Relaxed structures from a DFT study of Ir on Ru's site at the I1 stacking fault on (0001) in Ru (P63/mmc)

They can include metastable forms and reference structures, such as a clean host or a free molecule. Learned potentials proposed many of the starting structures, and made any amorphous part.

A guest at one site (IrRu131), relaxed in r2SCAN:
132
Lattice="8.1128 -4.6839 0 0 9.3679 0 -1.3521 0.7807 23.4827" pbc="T T T"
Ru 6.768 -3.908 2.107
Ru 2.712 -1.565 2.107
Ru 5.416 -1.566 2.107
Ru 1.359 0.776 2.108
Ru 4.064 0.776 2.107
Ru 6.768 0.776 2.107
Ru 0.008 3.118 2.107
Ru 2.712 3.118 2.107
Ru 5.416 3.118 2.107
Ru 1.36 5.46 2.107
Ru 4.064 5.46 2.107
Ru 0.007 7.802 2.107
Ru 4.063 -2.346 4.246
Ru 6.767 -2.346 4.246
Ru 0.006 -0.004 4.246
Ru 2.711 -0.004 4.246
Ru 5.415 -0.004 4.246
Ru 1.359 2.339 4.246
Ru 4.063 2.339 4.247
Ru 6.767 2.338 4.246
Ru 0.006 4.68 4.246
Ru 2.711 4.68 4.246
Ru 5.415 4.68 4.246
Ru 1.358 7.022 4.247
Ru 6.767 -3.908 6.378
Ru 2.711 -1.565 6.378
Ru 5.415 -1.565 6.379
Ru 1.359 0.777 6.375
Ru 4.063 0.777 6.378
Ru 6.767 0.777 6.379
Ru 0.007 3.12 6.378
Ru 2.71 3.12 6.378
Ru 5.415 3.119 6.379
Ru 1.359 5.461 6.379
Ru 4.063 5.461 6.379
Ru 0.006 7.803 6.378
Ru 4.061 -2.345 8.485
Ru 6.764 -2.344 8.484
Ru 2.712 -0.004 8.48
Ru 5.414 -0.002 8.485
Ru 1.357 2.343 8.479
Ru 4.063 2.34 8.484
Ru 6.766 2.339 8.485
Ru 0.004 4.681 8.485
Ru 2.71 4.681 8.485
Ru 5.413 4.682 8.485
Ru 1.357 7.021 8.484
Ru 0.002 9.363 8.479
Ru 5.409 -1.561 10.656
Ir 1.352 0.781 10.656
Ru 4.067 0.781 10.657
Ru 6.761 0.78 10.656
Ru -0.005 3.132 10.656
Ru 2.709 3.131 10.656
Ru 5.409 3.123 10.656
Ru 1.352 5.465 10.656
Ru 4.057 5.465 10.656
Ru 6.75 5.465 10.656
Ru -0.005 7.798 10.656
Ru 2.71 7.798 10.657
Ru 5.404 -3.12 12.828
Ru 4.053 -0.779 12.829
Ru 6.756 -0.777 12.828
Ru -0.008 1.566 12.833
Ru 2.702 1.566 12.834
Ru 5.404 1.564 12.828
Ru 1.348 3.908 12.829
Ru 4.051 3.907 12.828
Ru 6.754 3.905 12.829
Ru -0.005 6.248 12.828
Ru 2.7 6.248 12.828
Ru 1.347 8.587 12.834
Ru 6.754 -3.899 14.935
Ru 2.698 -1.558 14.935
Ru 5.402 -1.558 14.934
Ru 1.346 0.784 14.938
Ru 4.051 0.785 14.935
Ru 6.754 0.784 14.934
Ru -0.007 3.127 14.935
Ru 2.699 3.127 14.935
Ru 5.402 3.126 14.934
Ru 1.346 5.468 14.934
Ru 4.05 5.468 14.934
Ru -0.006 7.809 14.935
Ru 5.402 -3.119 17.066
Ru 1.346 -0.777 17.067
Ru 4.05 -0.777 17.066
Ru 6.755 -0.777 17.066
Ru -0.006 1.565 17.066
Ru 2.698 1.565 17.067
Ru 5.402 1.565 17.067
Ru 1.346 3.907 17.066
Ru 4.05 3.907 17.067
Ru 6.754 3.907 17.066
Ru -0.006 6.249 17.067
Ru 2.698 6.249 17.067
Ru 6.754 -3.899 19.206
Ru 2.697 -1.557 19.206
Ru 5.401 -1.557 19.206
Ru 1.345 0.785 19.205
Ru 4.049 0.785 19.206
Ru 6.753 0.785 19.206
Ru -0.007 3.127 19.206
Ru 2.697 3.127 19.206
Ru 5.401 3.127 19.206
Ru 1.345 5.469 19.206
Ru 4.049 5.469 19.206
Ru -0.007 7.811 19.206
Ru 5.406 -3.121 21.334
Ru 1.35 -0.78 21.335
Ru 4.054 -0.779 21.334
Ru 6.758 -0.779 21.334
Ru -0.002 1.563 21.335
Ru 2.702 1.563 21.335
Ru 5.406 1.563 21.334
Ru 1.35 3.905 21.334
Ru 4.054 3.905 21.334
Ru 6.758 3.904 21.334
Ru -0.002 6.246 21.334
Ru 2.702 6.246 21.334
Ru 2.707 -1.563 23.462
Ru 5.411 -1.563 23.461
Ru -1.35 0.779 23.461
Ru 1.354 0.779 23.46
Ru 4.059 0.779 23.462
Ru 0.002 3.122 23.461
Ru 2.707 3.121 23.462
Ru 5.411 3.121 23.462
Ru -1.35 5.463 23.462
Ru 1.354 5.463 23.462
Ru 4.059 5.463 23.462
Ru 0.002 7.805 23.462

A guest at one site (IrRu131), relaxed in r2SCAN:
132
Lattice="8.1128 -4.6839 0 0 9.3679 0 -1.3521 0.7807 23.4827" pbc="T T T"
Ru 6.768 -3.908 2.108
Ru 2.712 -1.565 2.107
Ru 5.416 -1.566 2.107
Ru 1.359 0.776 2.107
Ru 4.064 0.776 2.108
Ru 6.768 0.776 2.107
Ru 0.007 3.118 2.106
Ru 2.712 3.118 2.107
Ru 5.416 3.118 2.107
Ru 1.36 5.46 2.108
Ru 4.064 5.46 2.107
Ru 0.007 7.802 2.107
Ru 4.063 -2.345 4.246
Ru 6.766 -2.344 4.246
Ru 2.71 -0.005 4.246
Ru 5.414 -0.003 4.246
Ru 1.358 2.338 4.244
Ru 4.063 2.34 4.246
Ru 6.767 2.338 4.246
Ru 0.005 4.68 4.246
Ru 2.712 4.681 4.246
Ru 5.415 4.68 4.246
Ru 1.358 7.022 4.246
Ru 0.006 9.363 4.246
Ru 2.711 -1.565 6.378
Ru 5.414 -1.565 6.378
Ru 1.358 0.772 6.368
Ru 4.064 0.776 6.376
Ru 6.767 0.778 6.378
Ru 0.002 3.122 6.368
Ru 2.715 3.122 6.368
Ru 5.416 3.118 6.378
Ru 1.358 5.463 6.376
Ru 4.063 5.462 6.378
Ru 6.765 5.46 6.376
Ru 0.005 7.802 6.378
Ru 4.061 -2.345 8.486
Ru 6.76 -2.344 8.486
Ru 2.711 -0.007 8.486
Ru 5.413 -0.003 8.486
Ir 1.357 2.339 8.493
Ru 4.066 2.34 8.486
Ru 6.765 2.339 8.486
Ru 0.002 4.685 8.486
Ru 2.712 4.685 8.486
Ru 5.413 4.681 8.486
Ru 1.357 7.023 8.486
Ru 0.003 9.361 8.486
Ru 2.704 -1.56 10.658
Ru 5.41 -1.561 10.658
Ru 1.352 0.771 10.666
Ru 4.061 0.778 10.658
Ru 6.761 0.78 10.658
Ru -0.008 3.127 10.667
Ru 2.712 3.128 10.666
Ru 5.407 3.123 10.658
Ru 1.352 5.469 10.658
Ru 4.055 5.464 10.658
Ru 6.757 5.462 10.658
Ru 0 7.808 10.658
Ru 5.403 -3.12 12.828
Ru 4.052 -0.778 12.828
Ru 6.755 -0.778 12.827
Ru -0.005 1.563 12.828
Ru 2.701 1.563 12.828
Ru 5.405 1.564 12.828
Ru 1.348 3.907 12.828
Ru 4.052 3.907 12.827
Ru 6.756 3.906 12.828
Ru -0.005 6.249 12.828
Ru 2.7 6.248 12.828
Ru 1.347 8.589 12.827
Ru 6.754 -3.9 14.934
Ru 2.698 -1.557 14.935
Ru 5.403 -1.558 14.935
Ru 1.346 0.785 14.934
Ru 4.051 0.784 14.934
Ru 6.755 0.784 14.935
Ru -0.006 3.126 14.934
Ru 2.698 3.126 14.934
Ru 5.402 3.126 14.935
Ru 1.346 5.469 14.934
Ru 4.05 5.468 14.935
Ru -0.006 7.81 14.935
Ru 5.403 -3.119 17.067
Ru 1.346 -0.777 17.066
Ru 4.051 -0.777 17.066
Ru 6.755 -0.777 17.066
Ru -0.006 1.565 17.066
Ru 2.698 1.565 17.067
Ru 5.402 1.565 17.066
Ru 1.346 3.907 17.066
Ru 4.05 3.907 17.066
Ru 6.755 3.907 17.067
Ru -0.006 6.249 17.067
Ru 2.698 6.249 17.067
Ru 6.753 -3.899 19.205
Ru 2.697 -1.557 19.205
Ru 5.401 -1.557 19.205
Ru 1.345 0.785 19.206
Ru 4.049 0.785 19.205
Ru 6.753 0.785 19.205
Ru -0.007 3.127 19.207
Ru 2.697 3.127 19.206
Ru 5.401 3.127 19.205
Ru 1.345 5.469 19.205
Ru 4.049 5.469 19.205
Ru -0.007 7.811 19.205
Ru 5.407 -3.122 21.334
Ru 1.35 -0.779 21.333
Ru 4.054 -0.779 21.334
Ru 6.758 -0.779 21.333
Ru -0.002 1.562 21.333
Ru 2.703 1.562 21.334
Ru 5.407 1.562 21.334
Ru 1.35 3.905 21.333
Ru 4.054 3.904 21.333
Ru 6.759 3.905 21.334
Ru -0.002 6.247 21.334
Ru 2.702 6.246 21.334
Ru 2.706 -1.562 23.461
Ru 5.411 -1.562 23.46
Ru -1.35 0.779 23.46
Ru 1.354 0.78 23.46
Ru 4.058 0.78 23.461
Ru 0.002 3.121 23.461
Ru 2.706 3.122 23.46
Ru 5.411 3.121 23.461
Ru -1.35 5.463 23.46
Ru 1.354 5.463 23.46
Ru 4.059 5.463 23.461
Ru 0.002 7.805 23.461

A guest at one site (IrRu131), relaxed in r2SCAN:
132
Lattice="8.1128 -4.6839 0 0 9.3679 0 -1.3521 0.7807 23.4827" pbc="T T T"
Ru 2.713 -1.566 2.108
Ru 5.416 -1.566 2.107
Ru 1.359 0.777 2.104
Ru 4.065 0.776 2.108
Ru 6.768 0.776 2.107
Ru 0.008 3.119 2.108
Ru 2.711 3.119 2.107
Ru 5.416 3.118 2.107
Ru 1.36 5.461 2.107
Ru 4.064 5.46 2.107
Ru 6.767 5.46 2.108
Ru 0.006 7.802 2.107
Ru 4.063 -2.347 4.246
Ru 6.765 -2.344 4.245
Ru 2.716 -0.007 4.238
Ru 5.416 -0.003 4.246
Ru 1.358 2.344 4.238
Ru 4.065 2.34 4.245
Ru 6.767 2.337 4.246
Ru 0.006 4.681 4.246
Ru 2.711 4.681 4.246
Ru 5.414 4.681 4.246
Ru 1.358 7.019 4.245
Ru 0.001 9.362 4.238
Ru 5.415 -1.565 6.38
Ir 1.359 0.777 6.375
Ru 4.069 0.776 6.38
Ru 6.767 0.777 6.379
Ru 0.004 3.124 6.38
Ru 2.713 3.125 6.38
Ru 5.415 3.119 6.38
Ru 1.359 5.461 6.38
Ru 4.063 5.461 6.379
Ru 6.761 5.46 6.38
Ru 0.003 7.798 6.38
Ru 2.714 7.798 6.38
Ru 4.062 -2.345 8.488
Ru 6.763 -2.343 8.488
Ru 2.714 -0.005 8.496
Ru 5.414 -0.003 8.488
Ru 1.357 2.345 8.495
Ru 4.064 2.341 8.488
Ru 6.765 2.339 8.487
Ru 0.004 4.682 8.488
Ru 2.709 4.682 8.487
Ru 5.412 4.681 8.488
Ru 1.357 7.02 8.488
Ru 0 9.362 8.495
Ru 2.705 -1.56 10.656
Ru 5.409 -1.562 10.657
Ru 1.352 0.78 10.662
Ru 4.056 0.78 10.656
Ru 6.761 0.78 10.657
Ru 0.001 3.123 10.656
Ru 2.703 3.122 10.656
Ru 5.408 3.123 10.658
Ru 1.352 5.465 10.658
Ru 4.057 5.465 10.657
Ru 6.761 5.463 10.656
Ru 0 7.808 10.656
Ru 5.403 -3.119 12.829
Ru 4.052 -0.778 12.828
Ru 6.755 -0.778 12.829
Ru -0.006 1.565 12.828
Ru 2.701 1.565 12.828
Ru 5.404 1.564 12.829
Ru 1.347 3.906 12.828
Ru 4.052 3.906 12.829
Ru 6.756 3.906 12.828
Ru -0.005 6.247 12.829
Ru 2.699 6.247 12.829
Ru 1.347 8.589 12.828
Ru 6.754 -3.9 14.934
Ru 2.698 -1.558 14.934
Ru 5.402 -1.558 14.934
Ru 1.346 0.784 14.934
Ru 4.05 0.784 14.934
Ru 6.754 0.784 14.935
Ru -0.006 3.126 14.934
Ru 2.698 3.126 14.934
Ru 5.402 3.126 14.935
Ru 1.346 5.468 14.935
Ru 4.05 5.468 14.935
Ru -0.006 7.81 14.934
Ru 5.402 -3.119 17.066
Ru 1.346 -0.777 17.066
Ru 4.05 -0.777 17.066
Ru 6.754 -0.777 17.066
Ru -0.006 1.565 17.067
Ru 2.698 1.565 17.066
Ru 5.402 1.565 17.066
Ru 1.346 3.907 17.066
Ru 4.05 3.907 17.066
Ru 6.754 3.907 17.066
Ru -0.006 6.249 17.066
Ru 2.698 6.249 17.066
Ru 6.753 -3.899 19.205
Ru 2.697 -1.557 19.205
Ru 5.401 -1.557 19.205
Ru 1.345 0.785 19.205
Ru 4.049 0.785 19.205
Ru 6.753 0.785 19.205
Ru -0.007 3.127 19.205
Ru 2.697 3.127 19.205
Ru 5.401 3.127 19.205
Ru 1.345 5.469 19.205
Ru 4.049 5.469 19.205
Ru -0.007 7.811 19.205
Ru 5.406 -3.122 21.333
Ru 1.35 -0.779 21.333
Ru 4.054 -0.78 21.333
Ru 6.759 -0.779 21.333
Ru -0.002 1.563 21.333
Ru 2.702 1.562 21.333
Ru 5.406 1.563 21.333
Ru 1.35 3.905 21.333
Ru 4.054 3.905 21.333
Ru 6.758 3.905 21.333
Ru -0.002 6.247 21.333
Ru 2.702 6.247 21.333
Ru 2.706 -1.562 23.461
Ru 5.411 -1.563 23.46
Ru -1.35 0.779 23.46
Ru 1.354 0.779 23.46
Ru 4.058 0.779 23.461
Ru 0.002 3.122 23.46
Ru 2.706 3.122 23.46
Ru 5.411 3.121 23.461
Ru -1.35 5.463 23.461
Ru 1.354 5.463 23.461
Ru 4.059 5.463 23.461
Ru 0.002 7.805 23.46

A guest at one site (IrRu131), relaxed in r2SCAN:
132
Lattice="8.1128 -4.6839 0 0 9.3679 0 -1.3521 0.7807 23.4827" pbc="T T T"
Ru 5.416 -1.566 2.108
Ir 1.36 0.776 2.109
Ru 4.069 0.776 2.108
Ru 6.768 0.776 2.108
Ru 0.005 3.123 2.108
Ru 2.714 3.123 2.108
Ru 5.416 3.118 2.108
Ru 1.36 5.46 2.108
Ru 4.064 5.46 2.108
Ru 6.763 5.46 2.108
Ru 0.004 7.798 2.108
Ru 2.715 7.798 2.108
Ru 4.063 -2.346 4.249
Ru 6.765 -2.344 4.25
Ru 5.415 -0.003 4.249
Ru 4.065 2.34 4.25
Ru 6.767 2.338 4.248
Ru 0.006 4.681 4.249
Ru 2.711 4.681 4.248
Ru 5.414 4.681 4.249
Ru 1.358 7.02 4.25
Ru 2.715 -0.006 4.257
Ru 1.358 2.344 4.257
Ru 0.001 9.361 4.257
Ru 2.711 -1.565 6.381
Ru 5.415 -1.565 6.381
Ru 1.358 0.777 6.384
Ru 4.063 0.777 6.381
Ru 6.767 0.777 6.38
Ru 0.006 3.12 6.381
Ru 2.711 3.12 6.381
Ru 5.415 3.119 6.38
Ru 1.358 5.461 6.38
Ru 4.063 5.461 6.38
Ru 6.766 5.46 6.381
Ru 0.005 7.802 6.381
Ru 4.061 -2.345 8.487
Ru 6.765 -2.345 8.487
Ru 0.004 -0.003 8.487
Ru 2.709 -0.003 8.487
Ru 5.413 -0.003 8.487
Ru 1.357 2.34 8.487
Ru 4.061 2.34 8.487
Ru 6.765 2.339 8.487
Ru 0.005 4.681 8.487
Ru 2.709 4.681 8.487
Ru 5.413 4.681 8.487
Ru 1.357 7.023 8.487
Ru 6.761 -3.903 10.657
Ru 2.704 -1.561 10.657
Ru 5.409 -1.562 10.657
Ru 1.352 0.781 10.657
Ru 4.056 0.781 10.657
Ru 6.76 0.781 10.657
Ru 0 3.123 10.657
Ru 2.704 3.122 10.658
Ru 5.408 3.123 10.657
Ru 1.352 5.465 10.657
Ru 4.056 5.465 10.657
Ru 0 7.807 10.658
Ru 5.404 -3.12 12.827
Ru 1.347 -0.778 12.827
Ru 4.052 -0.778 12.827
Ru 6.756 -0.778 12.827
Ru -0.005 1.564 12.828
Ru 2.7 1.564 12.827
Ru 5.404 1.564 12.827
Ru 1.347 3.906 12.827
Ru 4.052 3.906 12.827
Ru 6.756 3.906 12.827
Ru -0.005 6.248 12.827
Ru 2.7 6.248 12.827
Ru 6.754 -3.9 14.932
Ru 2.698 -1.558 14.933
Ru 5.402 -1.558 14.933
Ru 1.346 0.784 14.933
Ru 4.05 0.784 14.933
Ru 6.754 0.784 14.933
Ru -0.006 3.126 14.932
Ru 2.698 3.126 14.933
Ru 5.402 3.126 14.933
Ru 1.346 5.468 14.933
Ru 4.05 5.468 14.933
Ru -0.006 7.81 14.933
Ru 5.403 -3.119 17.064
Ru 1.346 -0.777 17.065
Ru 4.05 -0.777 17.065
Ru 6.755 -0.777 17.064
Ru -0.006 1.565 17.065
Ru 2.698 1.565 17.065
Ru 5.402 1.565 17.065
Ru 1.346 3.907 17.064
Ru 4.05 3.907 17.065
Ru 6.754 3.907 17.064
Ru -0.006 6.249 17.065
Ru 2.698 6.249 17.065
Ru 6.753 -3.899 19.204
Ru 2.697 -1.557 19.204
Ru 5.401 -1.557 19.204
Ru 1.345 0.785 19.204
Ru 4.049 0.785 19.204
Ru 6.753 0.785 19.204
Ru -0.007 3.127 19.204
Ru 2.697 3.127 19.204
Ru 5.401 3.127 19.204
Ru 1.345 5.469 19.204
Ru 4.049 5.469 19.204
Ru -0.007 7.811 19.204
Ru 1.351 -0.78 21.333
Ru 4.055 -0.78 21.333
Ru 6.759 -0.778 21.333
Ru -0.002 1.562 21.33
Ru 2.703 1.562 21.333
Ru 5.407 1.562 21.333
Ru 1.35 3.906 21.333
Ru 4.054 3.904 21.333
Ru 6.758 3.904 21.333
Ru -0.002 6.247 21.333
Ru 2.702 6.246 21.333
Ru 5.406 6.246 21.333
Ru 2.707 -1.564 23.461
Ru 5.409 -1.562 23.459
Ru 1.359 0.777 23.452
Ru 4.059 0.78 23.461
Ru 0.002 3.127 23.452
Ru 2.708 3.123 23.459
Ru 5.411 3.12 23.461
Ru -1.351 5.464 23.46
Ru 1.355 5.464 23.461
Ru 4.058 5.464 23.46
Ru 6.758 5.461 23.452
Ru 0.002 7.803 23.459

A guest at one site (IrRu131), relaxed in r2SCAN:
132
Lattice="8.1128 -4.6839 0 0 9.3679 0 -1.3521 0.7807 23.4827" pbc="T T T"
Ru 6.764 -3.905 2.117
Ru 2.714 -1.567 2.11
Ru 5.416 -1.565 2.109
Ru 1.365 0.779 2.117
Ru 4.065 0.776 2.109
Ru 6.768 0.775 2.109
Ru 0.008 3.12 2.11
Ru 2.713 3.119 2.109
Ru 5.414 3.117 2.11
Ru 1.361 5.459 2.109
Ru 4.064 5.46 2.109
Ru 0.008 7.797 2.117
Ru 4.063 -2.346 4.248
Ru 6.767 -2.346 4.248
Ru 2.712 -0.003 4.248
Ru 5.416 -0.004 4.248
Ru 1.36 2.338 4.248
Ru 4.064 2.338 4.248
Ru 6.768 2.337 4.248
Ru 0.007 4.68 4.248
Ru 2.711 4.68 4.248
Ru 5.415 4.681 4.248
Ru 1.359 7.021 4.248
Ru 0.007 -0.004 4.252
Ru 6.768 -3.907 6.381
Ru 2.712 -1.565 6.381
Ru 5.416 -1.565 6.381
Ru 1.359 0.777 6.381
Ru 4.063 0.777 6.381
Ru 6.768 0.777 6.381
Ru 0.007 3.119 6.381
Ru 2.711 3.119 6.381
Ru 5.415 3.118 6.381
Ru 1.359 5.461 6.381
Ru 4.064 5.46 6.381
Ru 0.007 7.802 6.381
Ru 4.061 -2.345 8.487
Ru 6.766 -2.345 8.487
Ru 0.005 -0.003 8.487
Ru 2.709 -0.003 8.487
Ru 5.414 -0.003 8.487
Ru 1.357 2.339 8.487
Ru 4.062 2.339 8.487
Ru 6.766 2.339 8.487
Ru 0.005 4.681 8.487
Ru 2.709 4.681 8.487
Ru 5.414 4.681 8.487
Ru 1.357 7.023 8.487
Ru 6.76 -3.903 10.658
Ru 2.705 -1.562 10.656
Ru 5.409 -1.562 10.657
Ru 1.352 0.781 10.657
Ru 4.056 0.781 10.656
Ru 6.761 0.781 10.657
Ru 0 3.122 10.657
Ru 2.704 3.122 10.657
Ru 5.409 3.123 10.657
Ru 1.352 5.465 10.656
Ru 4.057 5.465 10.657
Ru 0 7.806 10.657
Ru 5.403 -3.12 12.826
Ru 1.347 -0.778 12.827
Ru 4.051 -0.778 12.827
Ru 6.756 -0.778 12.827
Ru -0.005 1.564 12.827
Ru 2.699 1.564 12.827
Ru 5.403 1.564 12.827
Ru 1.347 3.906 12.827
Ru 4.051 3.906 12.827
Ru 6.756 3.906 12.827
Ru -0.005 6.248 12.827
Ru 2.699 6.248 12.827
Ru 6.754 -3.899 14.932
Ru 2.697 -1.557 14.933
Ru 5.402 -1.557 14.932
Ru 1.345 0.785 14.932
Ru 4.049 0.785 14.933
Ru 6.754 0.785 14.933
Ru -0.007 3.127 14.932
Ru 2.697 3.127 14.933
Ru 5.402 3.127 14.932
Ru 1.345 5.469 14.933
Ru 4.05 5.469 14.932
Ru -0.007 7.811 14.932
Ru 5.402 -3.119 17.064
Ru 1.345 -0.777 17.065
Ru 4.05 -0.777 17.065
Ru 6.754 -0.777 17.065
Ru -0.007 1.566 17.064
Ru 2.697 1.565 17.065
Ru 5.402 1.565 17.065
Ru 1.345 3.907 17.065
Ru 4.049 3.907 17.065
Ru 6.754 3.907 17.064
Ru -0.007 6.249 17.065
Ru 2.697 6.249 17.065
Ru 6.753 -3.899 19.201
Ru 2.696 -1.557 19.204
Ru 5.4 -1.556 19.204
Ru 1.345 0.786 19.204
Ru 4.048 0.785 19.204
Ru 6.753 0.785 19.204
Ru -0.007 3.128 19.204
Ru 2.696 3.127 19.204
Ru 5.401 3.126 19.204
Ru 1.344 5.469 19.204
Ru 4.048 5.47 19.204
Ru -0.008 7.81 19.204
Ru 5.401 -3.118 21.324
Ru 1.352 -0.78 21.332
Ru 4.054 -0.778 21.333
Ru 6.758 -0.777 21.331
Ru 0.002 1.566 21.325
Ru 2.703 1.562 21.333
Ru 5.405 1.562 21.333
Ru 1.35 3.906 21.333
Ru 4.052 3.903 21.331
Ru 6.758 3.899 21.325
Ru -0.002 6.246 21.333
Ru 2.701 6.247 21.333
Ru 2.707 -1.563 23.462
Ru 5.408 -1.558 23.461
Ir -1.35 0.779 23.462
Ru 1.36 0.78 23.462
Ru 4.059 0.779 23.462
Ru 0.006 3.126 23.462
Ru 2.706 3.121 23.462
Ru 5.408 3.116 23.462
Ru -1.35 5.463 23.462
Ru 1.354 5.463 23.462
Ru 4.053 5.464 23.461
Ru 0.005 7.8 23.462
